Relaxed crystal structures

Sr2MgSb2 (Ibam), relaxed in PBE:
{"group": "Ibam", "cell": {"a": 7.332, "b": 13.723, "c": 6.824}, "sites": [["Mg", "4a", 0, 0, 0.25], ["Sb", "8j", 0.2259, 0.1167, 0], ["Sr", "8j", 0.1836, 0.3596, 0]]}

KMg4Sb3 (R-3m), relaxed in PBE:
{"group": "R-3m", "cell": {"a": 4.759, "c": 38.093}, "sites": [["K", "3b", 0, 0, 0.5], ["Sb", "3a", 0, 0, 0], ["Sb", "6c", 0, 0, 0.2294], ["Mg", "6c", 0, 0, 0.0854], ["Mg", "6c", 0, 0, 0.302]]}

K2LiAlSb2 (Ibam), relaxed in PBE:
{"group": "Ibam", "cell": {"a": 6.734, "b": 16.081, "c": 6.79}, "sites": [["Al", "4a", 0, 0, 0.25], ["Li", "4b", 0.5, 0, 0.25], ["Sb", "8j", 0.2279, 0.0956, 0], ["K", "8j", 0.2342, 0.3298, 0]]}

K4MgSb2 (R-3m), relaxed in PBE:
{"group": "R-3m", "cell": {"a": 6.137, "c": 29.907}, "sites": [["Mg", "3a", 0, 0, 0], ["Sb", "6c", 0, 0, 0.0893], ["K", "6c", 0, 0, 0.2086], ["K", "6c", 0, 0, 0.3942]]}
